Relaxed structures from a DFT study of Ni on Si's site in Si (Fd-3m)

They can include metastable forms and reference structures, such as a clean host or a free molecule. Learned potentials proposed many of the starting structures, and made any amorphous part.

A periodic cell (NiSi215), relaxed in HSE06:
216
Lattice="16.3327 0 0 0 0 16.3327 0 -16.3327 0" pbc="T T T"
Si 0.678 -15.658 0.673
Si 6.113 -15.658 0.664
Si 11.576 -15.657 0.67
Si 3.4 -12.942 0.671
Si 8.844 -12.936 0.678
Si 14.292 -12.945 0.67
Si 0.68 -10.22 0.683
Si 6.123 -10.21 0.679
Si 11.566 -10.216 0.683
Si 3.402 -7.482 0.686
Si 8.846 -7.486 0.682
Si 14.288 -7.487 0.696
Si 0.68 -4.753 0.678
Si 6.125 -4.76 0.686
Si 11.567 -4.754 0.682
Si 3.4 -2.039 0.676
Si 8.86 -2.038 0.671
Si 14.294 -2.038 0.675
Si 4.762 -14.297 2.038
Si 10.209 -14.298 2.035
Si 15.653 -14.299 2.04
Si 2.042 -11.582 2.041
Si 7.486 -11.57 2.039
Si 12.931 -11.582 2.035
Si 4.764 -8.846 2.042
Si 10.209 -8.846 2.042
Si 15.654 -8.846 2.042
Si 2.042 -6.111 2.043
Si 7.486 -6.123 2.044
Si 12.931 -6.111 2.049
Si 4.762 -3.396 2.046
Si 10.209 -3.395 2.049
Si 15.653 -3.394 2.044
Si 2.04 -0.68 2.042
Si 7.485 -0.68 2.042
Si 12.933 -0.68 2.042
Si 3.4 -15.654 3.407
Si 8.86 -15.655 3.413
Si 14.294 -15.655 3.408
Si 0.68 -12.94 3.406
Si 6.125 -12.933 3.397
Si 11.567 -12.939 3.401
Si 3.402 -10.211 3.398
Si 8.846 -10.207 3.402
Si 14.288 -10.206 3.387
Si 0.68 -7.473 3.401
Si 6.123 -7.483 3.404
Si 11.566 -7.477 3.401
Si 3.4 -4.751 3.413
Si 8.844 -4.757 3.405
Si 14.292 -4.748 3.413
Si 0.678 -2.035 3.411
Si 6.113 -2.035 3.419
Si 11.576 -2.036 3.413
Si 15.658 -11.551 4.744
Si 2.041 -14.3 4.776
Si 7.484 -14.296 4.762
Si 12.936 -14.29 4.77
Si 4.766 -11.57 4.76
Si 10.206 -11.573 4.76
Si 2.046 -8.836 4.753
Si 7.486 -8.844 4.764
Si 12.927 -8.848 4.751
Si 4.766 -6.115 4.765
Si 10.207 -6.117 4.766
Si 15.649 -6.114 4.772
Si 2.032 -3.394 4.782
Si 7.488 -3.393 4.771
Si 12.938 -3.386 4.785
Si 4.732 -0.683 4.796
Si 10.239 -0.672 4.795
Si 15.654 -0.676 4.78
Si 6.12 -15.654 6.128
Si 3.405 -12.928 6.123
Si 8.849 -12.937 6.123
Si 14.282 -12.887 6.096
Si 0.684 -10.193 6.11
Si 6.127 -10.209 6.123
Si 11.559 -10.199 6.116
Si 3.407 -7.482 6.121
Si 8.841 -7.476 6.125
Si 14.289 -7.492 6.114
Si 0.679 -4.757 6.146
Si 11.572 -4.759 6.129
Si 6.118 -4.748 6.13
Si 8.859 -2.036 6.134
Si 11.625 -15.652 6.18
Si 0.671 -15.647 6.151
Si 3.342 -2.028 6.186
Si 14.305 -2.031 6.161
Si 15.669 -14.203 7.448
Si 4.752 -14.299 7.487
Si 10.217 -14.29 7.491
Si 7.482 -11.578 7.485
Si 2.061 -11.534 7.467
Si 12.924 -11.549 7.478
Si 4.776 -8.835 7.483
Si 10.195 -8.847 7.482
Si 15.653 -8.844 7.478
Si 2.042 -6.129 7.488
Si 7.489 -6.106 7.489
Si 12.918 -6.148 7.475
Si 4.747 -3.394 7.498
Si 10.234 -3.384 7.498
Si 15.637 -3.411 7.53
Si 7.487 -0.679 7.489
Si 1.933 -0.692 7.597
Si 13.041 -0.647 7.59
Si 8.856 -15.656 8.849
Si 0.696 -12.873 8.824
Si 6.121 -12.941 8.846
Si 11.56 -12.904 8.838
Si 3.418 -10.194 8.843
Si 8.835 -10.208 8.845
Si 14.287 -10.196 8.842
Si 0.683 -7.494 8.846
Si 6.129 -7.472 8.848
Si 11.556 -7.494 8.845
Si 14.278 -4.808 8.842
Si 8.857 -4.748 8.85
Si 3.378 -15.65 8.853
Si 14.444 -15.509 8.929
Si 3.393 -4.767 8.851
Si 6.119 -2.035 8.851
Si 11.615 -2.033 8.868
Si 0.536 -2.057 9.034
Si 2.02 -14.261 10.183
Si 7.487 -14.299 10.207
Si 12.934 -14.239 10.205
Si 4.763 -11.573 10.202
Si 10.198 -11.561 10.209
Si 15.653 -11.546 10.204
Si 2.05 -8.846 10.208
Si 7.477 -8.846 10.208
Si 12.922 -8.847 10.208
Si 4.763 -6.12 10.214
Si 10.198 -6.133 10.207
Si 15.653 -6.147 10.213
Si 12.934 -3.454 10.211
Si 2.02 -3.432 10.233
Si 7.487 -3.394 10.209
Si 4.747 -0.68 10.208
Si 10.227 -0.68 10.208
Ni 15.503 -0.68 10.208
Si 0.536 -15.636 11.382
Si 11.615 -15.66 11.548
Si 14.444 -2.184 11.487
Si 6.119 -15.658 11.566
Si 3.393 -12.926 11.566
Si 8.857 -12.945 11.566
Si 14.278 -12.885 11.574
Si 0.683 -10.199 11.57
Si 6.129 -10.221 11.569
Si 11.556 -10.199 11.571
Si 3.418 -7.499 11.573
Si 8.835 -7.485 11.571
Si 14.287 -7.497 11.575
Si 0.696 -4.82 11.592
Si 6.121 -4.752 11.57
Si 11.56 -4.789 11.578
Si 3.378 -2.043 11.564
Si 8.856 -2.037 11.567
Si 1.933 -0.668 12.82
Si 13.041 -0.713 12.826
Si 4.747 -14.299 12.919
Si 10.234 -14.309 12.919
Si 15.637 -14.282 12.886
Si 2.042 -11.564 12.928
Si 7.489 -11.587 12.927
Si 12.918 -11.545 12.941
Si 4.776 -8.858 12.933
Si 10.195 -8.846 12.934
Si 15.653 -8.849 12.938
Si 2.061 -6.159 12.949
Si 7.482 -6.115 12.932
Si 12.924 -6.144 12.939
Si 4.752 -3.394 12.929
Si 10.217 -3.403 12.925
Si 7.487 -0.681 12.927
Si 15.669 -3.49 12.968
Si 3.342 -15.665 14.231
Si 11.625 -2.041 14.236
Si 8.859 -15.657 14.282
Si 14.305 -15.662 14.255
Si 0.679 -12.936 14.27
Si 6.118 -12.945 14.286
Si 11.572 -12.934 14.288
Si 3.407 -10.211 14.295
Si 8.841 -10.217 14.291
Si 14.289 -10.201 14.302
Si 0.684 -7.5 14.307
Si 6.127 -7.484 14.293
Si 11.559 -7.494 14.3
Si 3.405 -4.765 14.294
Si 8.849 -4.756 14.294
Si 14.282 -4.806 14.32
Si 0.672 -2.046 14.265
Si 6.12 -2.039 14.288
Si 2.032 -14.299 15.634
Si 7.489 -14.3 15.645
Si 12.938 -14.307 15.631
Si 15.649 -11.579 15.644
Si 2.041 -3.393 15.641
Si 12.936 -3.403 15.647
Si 4.732 -0.677 15.62
Si 10.239 -0.689 15.622
Si 15.654 -0.684 15.636
Si 4.766 -11.578 15.651
Si 10.207 -11.576 15.651
Si 2.046 -8.857 15.664
Si 7.486 -8.849 15.652
Si 12.927 -8.845 15.665
Si 4.766 -6.123 15.657
Si 10.206 -6.12 15.657
Si 15.658 -6.142 15.673
Si 7.484 -3.397 15.655

A periodic cell (NiSi215, charge +1, net moment 1 μB), relaxed in HSE06:
216
Lattice="16.3327 0 0 0 0 16.3327 0 -16.3327 0" pbc="T T T"
Si 0.681 -15.655 0.682
Si 6.121 -15.654 0.668
Si 11.569 -15.654 0.679
Si 3.403 -12.933 0.673
Si 8.844 -12.932 0.675
Si 14.292 -12.932 0.678
Si 0.681 -10.217 0.671
Si 6.124 -10.209 0.679
Si 11.567 -10.21 0.678
Si 3.402 -7.488 0.682
Si 8.846 -7.487 0.682
Si 14.289 -7.492 0.686
Si 0.682 -4.766 0.686
Si 6.126 -4.764 0.684
Si 11.565 -4.765 0.686
Si 3.408 -2.043 0.685
Si 8.849 -2.042 0.679
Si 14.291 -2.044 0.685
Si 4.767 -14.292 2.034
Si 10.205 -14.292 2.037
Si 15.654 -14.29 2.039
Si 2.044 -11.57 2.035
Si 7.487 -11.569 2.039
Si 12.931 -11.568 2.038
Si 4.765 -8.847 2.041
Si 10.209 -8.847 2.041
Si 15.655 -8.847 2.041
Si 2.044 -6.124 2.048
Si 7.487 -6.124 2.044
Si 12.931 -6.125 2.045
Si 4.767 -3.401 2.049
Si 10.205 -3.402 2.046
Si 15.654 -3.403 2.044
Si 2.045 -0.68 2.041
Si 7.482 -0.68 2.041
Si 12.929 -0.68 2.041
Si 3.408 -15.651 3.398
Si 8.849 -15.651 3.404
Si 14.291 -15.65 3.398
Si 0.682 -12.927 3.396
Si 6.126 -12.929 3.399
Si 11.565 -12.928 3.397
Si 3.402 -10.206 3.401
Si 8.846 -10.206 3.401
Si 14.289 -10.201 3.396
Si 0.681 -7.477 3.411
Si 6.124 -7.484 3.404
Si 11.567 -7.484 3.405
Si 3.403 -4.76 3.41
Si 8.844 -4.761 3.408
Si 14.292 -4.761 3.405
Si 0.681 -2.039 3.401
Si 6.121 -2.04 3.415
Si 11.569 -2.039 3.404
Si 15.659 -11.555 4.749
Si 2.052 -14.283 4.752
Si 7.486 -14.29 4.762
Si 12.931 -14.287 4.756
Si 4.766 -11.565 4.76
Si 10.208 -11.567 4.762
Si 2.044 -8.841 4.765
Si 7.487 -8.844 4.764
Si 12.931 -8.843 4.763
Si 4.765 -6.12 4.768
Si 10.208 -6.121 4.767
Si 15.649 -6.108 4.78
Si 2.036 -3.394 4.771
Si 7.488 -3.398 4.773
Si 12.928 -3.402 4.762
Si 4.752 -0.674 4.778
Si 10.217 -0.68 4.771
Si 15.654 -0.675 4.757
Si 6.127 -15.651 6.126
Si 0.684 -15.639 6.106
Si 11.583 -15.641 6.133
Si 3.406 -12.926 6.121
Si 8.848 -12.928 6.123
Si 14.281 -12.902 6.097
Si 0.682 -10.202 6.122
Si 6.126 -10.204 6.124
Si 11.566 -10.202 6.123
Si 3.402 -7.478 6.128
Si 8.844 -7.481 6.127
Si 14.292 -7.483 6.127
Si 6.121 -4.757 6.132
Si 11.572 -4.76 6.128
Si 3.38 -2.038 6.146
Si 8.855 -2.038 6.132
Si 14.291 -2.033 6.117
Si 0.683 -4.737 6.151
Si 15.673 -14.243 7.437
Si 4.767 -14.286 7.481
Si 10.211 -14.291 7.486
Si 2.052 -11.557 7.478
Si 7.486 -11.567 7.485
Si 12.931 -11.562 7.482
Si 4.767 -8.839 7.487
Si 10.206 -8.842 7.487
Si 15.654 -8.844 7.485
Si 2.036 -6.117 7.494
Si 7.488 -6.116 7.49
Si 12.929 -6.125 7.486
Si 4.754 -3.393 7.495
Si 10.222 -3.395 7.493
Si 15.626 -3.365 7.522
Si 2.004 -0.653 7.513
Si 7.488 -0.679 7.488
Si 12.963 -0.678 7.501
Si 8.851 -15.653 8.847
Si 3.407 -15.649 8.843
Si 14.385 -15.621 8.812
Si 0.683 -12.912 8.834
Si 6.127 -12.931 8.846
Si 11.584 -12.939 8.836
Si 3.407 -10.203 8.845
Si 8.85 -10.21 8.846
Si 14.291 -10.203 8.845
Si 0.681 -7.487 8.849
Si 6.121 -7.473 8.849
Si 11.569 -7.484 8.849
Si 6.127 -2.039 8.849
Si 8.855 -4.756 8.85
Si 14.292 -4.77 8.855
Si 3.379 -4.741 8.85
Si 0.607 -1.955 8.93
Si 11.591 -2.031 8.857
Si 2.003 -14.321 10.181
Si 7.488 -14.293 10.206
Si 12.964 -14.309 10.205
Si 4.751 -11.583 10.202
Si 10.217 -11.577 10.207
Si 15.654 -11.563 10.203
Si 2.045 -8.847 10.208
Si 7.482 -8.847 10.208
Si 12.93 -8.847 10.208
Si 4.751 -6.11 10.214
Si 10.217 -6.116 10.208
Si 15.654 -6.13 10.213
Si 2.003 -3.372 10.234
Si 7.488 -3.4 10.209
Si 12.964 -3.385 10.21
Si 4.762 -0.68 10.208
Si 10.214 -0.68 10.208
Ni 15.522 -0.681 10.208
Si 0.606 -15.738 11.485
Si 6.127 -15.655 11.566
Si 11.591 -15.662 11.559
Si 3.379 -12.953 11.565
Si 8.855 -12.937 11.565
Si 14.292 -12.924 11.561
Si 0.681 -10.206 11.566
Si 6.121 -10.22 11.567
Si 11.569 -10.209 11.567
Si 3.407 -7.49 11.57
Si 8.85 -7.484 11.57
Si 14.291 -7.49 11.571
Si 0.683 -4.781 11.581
Si 6.127 -4.762 11.569
Si 11.584 -4.754 11.579
Si 14.384 -2.073 11.604
Si 3.407 -2.044 11.572
Si 8.851 -2.041 11.568
Si 4.754 -14.3 12.92
Si 10.222 -14.298 12.923
Si 15.625 -14.328 12.893
Si 2.036 -11.576 12.922
Si 7.487 -11.578 12.925
Si 12.928 -11.568 12.929
Si 4.767 -8.854 12.929
Si 10.206 -8.851 12.929
Si 15.654 -8.849 12.93
Si 2.052 -6.136 12.937
Si 7.486 -6.126 12.93
Si 12.931 -6.132 12.934
Si 4.767 -3.407 12.934
Si 10.211 -3.402 12.93
Si 2.004 -0.707 12.902
Si 7.488 -0.682 12.928
Si 12.962 -0.683 12.915
Si 15.673 -3.45 12.979
Si 3.379 -15.655 14.269
Si 8.855 -15.655 14.283
Si 14.291 -15.66 14.298
Si 0.683 -12.956 14.265
Si 6.121 -12.937 14.284
Si 11.572 -12.933 14.288
Si 3.402 -10.215 14.288
Si 8.844 -10.213 14.289
Si 14.292 -10.211 14.288
Si 0.682 -7.491 14.294
Si 6.126 -7.489 14.291
Si 11.566 -7.491 14.292
Si 3.406 -4.767 14.294
Si 8.848 -4.765 14.292
Si 14.281 -4.791 14.319
Si 0.683 -2.054 14.31
Si 11.583 -2.052 14.283
Si 6.127 -2.042 14.289
Si 2.036 -14.299 15.645
Si 7.487 -14.296 15.643
Si 4.765 -11.573 15.647
Si 10.207 -11.572 15.649
Si 15.649 -11.586 15.635
Si 4.751 -0.686 15.638
Si 10.217 -0.681 15.644
Si 12.928 -14.291 15.653
Si 2.044 -8.853 15.651
Si 12.931 -8.85 15.652
Si 7.487 -8.849 15.652
Si 4.766 -6.128 15.655
Si 10.208 -6.126 15.653
Si 15.659 -6.139 15.666
Si 2.052 -3.41 15.664
Si 7.486 -3.403 15.653
Si 12.931 -3.406 15.66
Si 15.654 -0.685 15.658

A periodic cell (NiSi215, charge -2, net moment 2 μB), relaxed in HSE06:
216
Lattice="16.3327 0 0 0 0 16.3327 0 -16.3327 0" pbc="T T T"
Si 0.68 -15.657 0.675
Si 6.124 -15.656 0.671
Si 11.571 -15.654 0.676
Si 3.4 -12.936 0.673
Si 8.846 -12.934 0.674
Si 14.292 -12.935 0.675
Si 0.678 -10.212 0.677
Si 6.123 -10.211 0.679
Si 11.569 -10.212 0.677
Si 3.4 -7.486 0.681
Si 8.848 -7.487 0.681
Si 14.29 -7.497 0.692
Si 0.682 -4.764 0.683
Si 6.124 -4.763 0.683
Si 11.568 -4.763 0.685
Si 3.406 -2.043 0.683
Si 8.842 -2.041 0.686
Si 14.293 -2.042 0.678
Si 4.766 -14.293 2.035
Si 10.207 -14.294 2.037
Si 15.654 -14.294 2.039
Si 2.043 -11.572 2.037
Si 7.487 -11.571 2.04
Si 12.932 -11.572 2.038
Si 4.763 -8.847 2.042
Si 10.211 -8.847 2.042
Si 15.655 -8.847 2.042
Si 2.043 -6.123 2.047
Si 7.487 -6.124 2.045
Si 12.932 -6.123 2.047
Si 4.766 -3.401 2.049
Si 10.207 -3.401 2.047
Si 15.654 -3.401 2.045
Si 2.042 -0.681 2.042
Si 7.478 -0.681 2.042
Si 12.932 -0.681 2.042
Si 3.406 -15.651 3.401
Si 8.842 -15.653 3.398
Si 14.293 -15.653 3.406
Si 0.682 -12.93 3.401
Si 6.124 -12.931 3.401
Si 11.568 -12.932 3.399
Si 3.4 -10.208 3.403
Si 8.848 -10.208 3.403
Si 14.29 -10.197 3.392
Si 0.678 -7.482 3.407
Si 6.123 -7.484 3.405
Si 11.569 -7.482 3.407
Si 3.4 -4.759 3.411
Si 8.846 -4.761 3.41
Si 14.292 -4.759 3.409
Si 0.68 -2.038 3.409
Si 6.124 -2.039 3.413
Si 11.571 -2.04 3.408
Si 15.653 -11.547 4.742
Si 2.042 -14.296 4.764
Si 7.484 -14.292 4.765
Si 12.929 -14.288 4.763
Si 4.762 -11.57 4.765
Si 10.209 -11.57 4.764
Si 2.043 -8.843 4.767
Si 7.487 -8.845 4.766
Si 12.932 -8.843 4.766
Si 4.764 -6.12 4.769
Si 10.211 -6.118 4.771
Si 15.656 -6.117 4.773
Si 2.039 -3.399 4.776
Si 7.489 -3.398 4.775
Si 12.941 -3.391 4.777
Si 4.757 -0.683 4.773
Si 10.205 -0.674 4.761
Si 15.654 -0.677 4.775
Si 6.123 -15.652 6.129
Si 11.573 -15.659 6.125
Si 0.685 -15.646 6.135
Si 3.403 -12.932 6.127
Si 8.848 -12.932 6.127
Si 14.294 -12.896 6.091
Si 0.682 -10.206 6.125
Si 6.124 -10.206 6.126
Si 11.568 -10.204 6.127
Si 3.4 -7.479 6.131
Si 8.846 -7.48 6.129
Si 14.292 -7.48 6.13
Si 6.119 -4.755 6.134
Si 11.577 -4.757 6.133
Si 0.667 -4.745 6.144
Si 3.383 -2.024 6.144
Si 8.858 -2.04 6.135
Si 14.298 -2.034 6.15
Si 15.642 -14.244 7.438
Si 4.755 -14.299 7.494
Si 10.215 -14.29 7.485
Si 2.042 -11.569 7.49
Si 7.484 -11.57 7.487
Si 12.929 -11.568 7.483
Si 4.766 -8.841 7.488
Si 10.207 -8.842 7.488
Si 15.654 -8.845 7.489
Si 2.039 -6.113 7.491
Si 7.489 -6.114 7.491
Si 12.941 -6.113 7.499
Si 4.75 -3.397 7.493
Si 10.237 -3.384 7.506
Si 15.683 -3.359 7.53
Si 1.995 -0.705 7.526
Si 7.488 -0.68 7.492
Si 12.967 -0.631 7.501
Si 3.376 -15.652 8.847
Si 14.39 -15.621 8.816
Si 0.685 -12.941 8.841
Si 6.123 -12.935 8.847
Si 3.406 -10.207 8.846
Si 8.842 -10.204 8.848
Si 14.293 -10.211 8.848
Si 11.571 -7.481 8.849
Si 8.858 -4.754 8.85
Si 8.858 -15.655 8.85
Si 11.573 -12.93 8.854
Si 0.68 -7.48 8.851
Si 6.124 -7.477 8.851
Si 3.383 -4.745 8.865
Si 14.298 -4.74 8.855
Si 6.118 -2.037 8.852
Si 11.623 -2.028 8.862
Si 0.568 -1.922 8.967
Si 1.995 -14.331 10.233
Si 7.488 -14.297 10.208
Si 12.967 -14.307 10.159
Si 4.757 -11.579 10.211
Si 10.205 -11.567 10.202
Si 15.654 -11.581 10.204
Si 2.042 -8.847 10.208
Si 7.478 -8.847 10.208
Si 12.932 -8.847 10.208
Si 4.757 -6.116 10.206
Si 10.205 -6.128 10.215
Si 15.654 -6.114 10.213
Si 1.995 -3.363 10.184
Si 7.488 -3.398 10.209
Si 4.744 -0.681 10.208
Si 10.232 -0.681 10.208
Ni 15.471 -0.681 10.209
Si 12.967 -3.388 10.258
Si 0.568 -15.772 11.45
Si 6.118 -15.657 11.565
Si 11.623 -15.667 11.555
Si 14.298 -12.955 11.562
Si 3.383 -12.949 11.552
Si 8.858 -12.941 11.567
Si 0.68 -10.215 11.565
Si 6.124 -10.218 11.566
Si 11.571 -10.214 11.568
Si 3.406 -7.488 11.571
Si 8.842 -7.491 11.569
Si 14.293 -7.484 11.569
Si 0.685 -4.754 11.576
Si 6.123 -4.76 11.57
Si 11.573 -4.765 11.563
Si 14.389 -2.074 11.602
Si 3.376 -2.042 11.57
Si 8.858 -2.039 11.567
Si 4.75 -14.298 12.924
Si 10.237 -14.311 12.911
Si 15.683 -14.336 12.886
Si 2.039 -11.582 12.926
Si 7.489 -11.581 12.926
Si 12.941 -11.582 12.918
Si 4.766 -8.854 12.929
Si 10.207 -8.853 12.928
Si 15.654 -8.85 12.928
Si 2.042 -6.125 12.926
Si 7.484 -6.125 12.93
Si 12.929 -6.127 12.934
Si 4.755 -3.395 12.923
Si 10.215 -3.405 12.932
Si 1.995 -0.657 12.891
Si 7.488 -0.682 12.925
Si 12.967 -0.73 12.916
Si 15.642 -3.451 12.979
Si 3.383 -15.671 14.273
Si 8.858 -15.655 14.281
Si 14.298 -15.661 14.267
Si 0.667 -12.949 14.273
Si 6.119 -12.939 14.283
Si 11.577 -12.938 14.284
Si 3.4 -10.216 14.286
Si 8.846 -10.215 14.288
Si 14.292 -10.215 14.287
Si 0.682 -7.489 14.292
Si 6.124 -7.488 14.291
Si 11.568 -7.49 14.29
Si 3.402 -4.763 14.29
Si 8.848 -4.763 14.29
Si 14.294 -4.798 14.326
Si 0.685 -2.048 14.281
Si 6.123 -2.042 14.287
Si 11.573 -2.035 14.292
Si 2.039 -14.296 15.64
Si 7.489 -14.297 15.641
Si 12.941 -14.304 15.64
Si 4.764 -11.574 15.648
Si 10.211 -11.577 15.646
Si 15.656 -11.578 15.644
Si 2.043 -8.852 15.65
Si 4.757 -0.679 15.644
Si 15.654 -0.685 15.642
Si 12.932 -8.852 15.651
Si 7.487 -8.85 15.651
Si 4.762 -6.125 15.652
Si 10.209 -6.125 15.652
Si 15.653 -6.147 15.675
Si 2.042 -3.399 15.653
Si 7.484 -3.402 15.652
Si 12.929 -3.407 15.654
Si 10.205 -0.688 15.655

A periodic cell (NiSi215, charge -1, net moment 1 μB), relaxed in HSE06:
216
Lattice="16.3327 0 0 0 0 16.3327 0 -16.3327 0" pbc="T T T"
Si 0.682 -15.652 0.683
Si 6.128 -15.651 0.682
Si 11.571 -15.649 0.675
Si 3.408 -12.928 0.687
Si 8.848 -12.92 0.676
Si 14.291 -12.93 0.681
Si 0.682 -10.209 0.683
Si 6.129 -10.209 0.698
Si 11.568 -10.205 0.68
Si 3.406 -7.491 0.689
Si 8.845 -7.489 0.686
Si 14.292 -7.486 0.68
Si 0.684 -4.766 0.685
Si 6.126 -4.768 0.682
Si 11.568 -4.77 0.675
Si 3.405 -2.042 0.683
Si 8.848 -2.042 0.678
Si 14.304 -2.045 0.668
Si 4.767 -14.294 2.049
Si 10.209 -14.281 2.03
Si 15.658 -14.287 2.044
Si 2.047 -11.566 2.048
Si 12.93 -11.567 2.042
Si 10.205 -8.851 2.049
Si 15.655 -8.846 2.043
Si 2.048 -6.125 2.049
Si 12.929 -6.127 2.043
Si 4.77 -3.402 2.042
Si 10.213 -3.404 2.034
Si 15.655 -3.404 2.043
Si 2.042 -0.682 2.043
Si 7.49 -0.679 2.041
Si 12.96 -0.675 2.012
Si 7.484 -11.586 2.062
Si 4.771 -8.842 2.059
Si 7.492 -6.116 2.052
Si 3.403 -15.656 3.404
Si 8.86 -15.646 3.39
Si 14.297 -15.649 3.401
Si 6.141 -12.971 3.434
Si 0.687 -12.928 3.408
Si 11.569 -12.928 3.403
Si 3.416 -10.216 3.416
Si 8.845 -10.216 3.415
Si 14.291 -10.205 3.404
Si 0.688 -7.491 3.407
Si 6.129 -7.47 3.42
Si 11.564 -7.483 3.408
Si 3.408 -4.758 3.409
Si 14.297 -4.77 3.404
Si 8.844 -4.738 3.417
Si 11.622 -2.051 3.35
Si 0.682 -2.042 3.405
Si 6.125 -2.039 3.403
Si 10.3 -0.663 4.672
Si 7.471 -14.377 4.813
Si 2.048 -14.294 4.767
Si 12.941 -14.281 4.763
Si 4.774 -11.591 4.775
Si 10.195 -11.591 4.777
Si 15.661 -11.56 4.766
Si 12.923 -8.851 4.767
Si 2.059 -8.842 4.771
Si 7.486 -8.845 4.773
Si 4.786 -6.086 4.787
Si 10.205 -6.111 4.767
Si 15.655 -6.133 4.766
Si 2.041 -3.402 4.77
Si 12.938 -3.404 4.759
Si 7.525 -3.327 4.79
Si 4.765 -0.68 4.766
Si 15.655 -0.679 4.765
Si 0.681 -15.65 6.128
Si 11.582 -15.646 6.112
Si 3.434 -12.971 6.141
Si 8.841 -12.979 6.131
Si 14.296 -12.92 6.124
Si 0.698 -10.209 6.129
Si 6.131 -10.22 6.132
Si 11.557 -10.216 6.127
Si 3.42 -7.47 6.13
Si 8.842 -7.471 6.13
Si 14.286 -7.489 6.126
Si 0.682 -4.768 6.127
Si 6.144 -4.693 6.144
Si 11.555 -4.738 6.128
Si 3.402 -2.039 6.125
Si 14.294 -2.042 6.124
Si 8.907 -1.858 6.064
Si 6.208 -15.845 6.209
Si 10.181 -3.327 7.447
Si 4.812 -14.377 7.472
Si 10.159 -14.377 7.501
Si 15.652 -14.286 7.486
Si 2.061 -11.586 7.484
Si 7.486 -11.599 7.486
Si 12.91 -11.586 7.488
Si 15.652 -8.853 7.486
Si 4.773 -8.845 7.487
Si 10.198 -8.845 7.485
Si 2.051 -6.116 7.493
Si 7.486 -6.092 7.486
Si 12.92 -6.116 7.48
Si 15.652 -3.406 7.486
Si 4.79 -3.327 7.525
Ni 7.486 -0.893 7.487
Si 2.04 -0.679 7.49
Si 12.931 -0.679 7.482
Si 8.764 -15.845 8.764
Si 14.29 -15.651 8.844
Si 6.13 -12.978 8.842
Si 11.538 -12.971 8.831
Si 0.675 -12.92 8.848
Si 3.414 -10.216 8.846
Si 8.84 -10.22 8.84
Si 14.274 -10.209 8.843
Si 0.685 -7.488 8.846
Si 6.13 -7.471 8.842
Si 11.552 -7.47 8.843
Si 14.29 -4.768 8.846
Si 3.417 -4.738 8.844
Si 8.828 -4.693 8.828
Si 0.677 -2.042 8.848
Si 11.569 -2.038 8.847
Si 3.389 -15.646 8.861
Si 6.063 -1.857 8.908
Si 7.5 -14.377 10.16
Si 2.03 -14.281 10.21
Si 12.923 -14.294 10.205
Si 4.776 -11.591 10.196
Si 10.197 -11.591 10.198
Si 15.643 -11.56 10.206
Si 2.049 -8.851 10.205
Si 7.485 -8.845 10.199
Si 12.913 -8.842 10.201
Si 4.766 -6.111 10.206
Si 10.185 -6.086 10.186
Si 15.649 -6.133 10.206
Si 2.034 -3.404 10.214
Si 12.93 -3.402 10.202
Si 7.447 -3.327 10.182
Si 10.206 -0.68 10.207
Si 15.649 -0.679 10.208
Si 4.672 -0.663 10.3
Si 8.831 -12.971 11.538
Si 11.568 -15.656 11.569
Si 0.674 -15.649 11.572
Si 6.111 -15.646 11.583
Si 3.402 -12.928 11.57
Si 14.284 -12.928 11.564
Si 0.68 -10.205 11.568
Si 6.126 -10.216 11.558
Si 11.556 -10.216 11.556
Si 3.408 -7.483 11.564
Si 8.842 -7.47 11.552
Si 14.283 -7.491 11.566
Si 0.675 -4.77 11.568
Si 11.563 -4.758 11.564
Si 6.128 -4.738 11.555
Si 3.35 -2.05 11.622
Si 8.846 -2.038 11.57
Si 14.289 -2.042 11.567
Si 4.762 -14.281 12.942
Si 10.204 -14.294 12.924
Si 15.646 -14.287 12.928
Si 2.041 -11.567 12.93
Si 7.487 -11.586 12.911
Si 12.924 -11.566 12.924
Si 4.767 -8.851 12.923
Si 10.201 -8.842 12.913
Si 15.649 -8.846 12.929
Si 2.042 -6.127 12.929
Si 7.479 -6.116 12.92
Si 12.923 -6.125 12.924
Si 4.758 -3.404 12.938
Si 10.202 -3.402 12.93
Si 15.649 -3.404 12.929
Si 7.481 -0.679 12.932
Si 12.929 -0.682 12.93
Si 2.012 -0.675 12.96
Si 8.844 -15.65 14.291
Si 14.289 -15.652 14.29
Si 3.4 -15.649 14.298
Si 0.681 -12.93 14.291
Si 6.124 -12.92 14.297
Si 11.563 -12.928 14.285
Si 3.404 -10.205 14.292
Si 8.843 -10.209 14.274
Si 14.289 -10.209 14.289
Si 0.68 -7.486 14.292
Si 6.126 -7.488 14.286
Si 11.565 -7.491 14.284
Si 3.404 -4.77 14.297
Si 8.845 -4.768 14.29
Si 14.287 -4.766 14.287
Si 0.667 -2.045 14.305
Si 6.124 -2.042 14.294
Si 11.566 -2.042 14.289
Si 12.928 -14.287 15.646
Si 10.206 -11.56 15.644
Si 10.206 -6.133 15.65
Si 12.929 -3.404 15.65
Si 10.207 -0.679 15.65
Si 2.043 -14.287 15.659
Si 7.486 -14.286 15.653
Si 4.766 -11.56 15.661
Si 15.652 -11.569 15.653
Si 7.486 -8.853 15.653
Si 2.043 -8.846 15.655
Si 12.929 -8.846 15.65
Si 4.766 -6.133 15.656
Si 15.652 -6.123 15.653
Si 2.043 -3.404 15.655
Si 7.486 -3.406 15.653
Si 4.764 -0.679 15.655
Si 15.652 -0.677 15.653
